Relaxed structures: I41/amd Sn(110) on Fm-3m TaC(100)

4 cells of Sn(110) on 5 of TaC(100), with [001] along [011]; the film is strained by −1.1% and −4.6% in the plane and +2.8% along its normal. The learned potential PET-MAD placed the film on the substrate, for up to three pairs of terminations. DFT then relaxed up to 6 Å on each side of the interface, with the rest of the substrate held and the rest of the film rigid, and the same atoms of each slab alone.

The interface (C30Sn24Ta30), relaxed in r2SCAN+rVV10:
84
Lattice="3.1504 0 0 0 15.7519 0 0 0 38.4" pbc="T T F"
C 0.004 0.003 6.997
C 0.004 3.153 6.997
C 0.004 6.303 6.997
C 0.004 9.454 6.997
C 0.004 12.604 6.997
Ta 1.579 1.579 7.219
Ta 1.579 4.73 7.219
Ta 1.579 7.88 7.219
Ta 1.579 11.03 7.219
Ta 1.579 14.181 7.219
C 1.576 1.576 9.277
C 1.576 4.726 9.277
C 1.576 7.876 9.277
C 1.576 11.027 9.277
C 1.576 14.177 9.277
Ta 0 0 9.356
Ta 0 3.15 9.356
Ta 0 6.301 9.356
Ta 0 9.451 9.356
Ta 0 12.601 9.356
C 0 0 11.528
Ta 1.575 1.575 11.528
C 0 3.15 11.528
Ta 1.575 4.726 11.528
C 0 6.301 11.528
Ta 1.575 7.876 11.528
C 0 9.451 11.528
Ta 1.575 11.026 11.528
C 0 12.602 11.528
Ta 1.575 14.177 11.528
C 1.574 1.574 13.729
C 1.573 4.727 13.738
C 1.575 7.876 13.739
C 1.574 11.027 13.731
C 1.574 14.177 13.739
Ta 3.148 0.002 13.783
Ta 3.148 3.153 13.781
Ta 3.148 6.303 13.784
Ta 0 9.447 13.782
Ta 3.148 12.601 13.783
Ta 1.572 1.591 15.944
Ta 1.576 11.013 15.948
C 3.149 0.005 15.994
C 3.149 3.158 15.988
Ta 1.575 4.728 15.964
C 3.149 6.301 16.007
Ta 1.573 7.872 15.965
C 3.149 9.444 15.99
C 3.147 12.594 15.992
Ta 1.573 14.173 15.96
Ta 0.007 0.033 18.085
Ta 3.144 3.147 18.121
Ta 3.148 6.301 18.138
Ta 0.006 9.451 18.126
Ta 3.137 12.57 18.091
C 1.572 1.562 18.227
C 1.573 11.038 18.228
C 1.571 14.181 18.237
C 1.569 4.711 18.253
C 1.578 7.888 18.259
Sn 1.618 14.101 20.627
Sn 1.63 6.27 20.893
Sn 2.936 2.562 21.054
Sn 0.187 10.054 21.062
Sn 2.128 0.413 22.92
Sn 1.972 8.274 23.04
Sn 0.717 12.217 22.992
Sn 0.952 4.361 23.077
Sn 1.672 2.358 25.13
Sn 0.025 6.364 25.132
Sn 1.589 10.324 25.126
Sn 3.116 14.242 25.11
Sn 0.672 0.486 27.236
Sn 2.248 4.424 27.236
Sn 0.672 8.362 27.236
Sn 2.248 12.3 27.236
Sn 3.033 2.454 29.399
Sn 1.457 6.392 29.399
Sn 3.033 10.33 29.399
Sn 1.457 14.268 29.399
Sn 2.254 0.482 31.472
Sn 0.679 4.42 31.472
Sn 2.254 8.358 31.472
Sn 0.679 12.296 31.472

The strained slab of I41/amd Sn(110) alone (Sn24), relaxed in r2SCAN+rVV10:
24
Lattice="3.1504 0 0 0 15.7519 0 0 0 24" pbc="T T F"
Sn 0.504 2.05 6.734
Sn 2.079 5.985 6.735
Sn 0.512 9.931 6.73
Sn 2.082 13.862 6.733
Sn 2.126 0.249 8.776
Sn 0.551 4.188 8.777
Sn 2.136 8.131 8.77
Sn 0.556 12.065 8.776
Sn 1.966 2.316 10.929
Sn 0.386 6.258 10.928
Sn 1.974 10.193 10.929
Sn 0.395 14.131 10.931
Sn 0.659 0.491 13.029
Sn 2.235 4.429 13.029
Sn 0.659 8.367 13.029
Sn 2.235 12.305 13.029
Sn 3.019 2.459 15.192
Sn 1.444 6.397 15.192
Sn 3.019 10.335 15.192
Sn 1.444 14.273 15.192
Sn 2.241 0.486 17.264
Sn 0.666 4.424 17.264
Sn 2.241 8.362 17.264
Sn 0.666 12.3 17.264
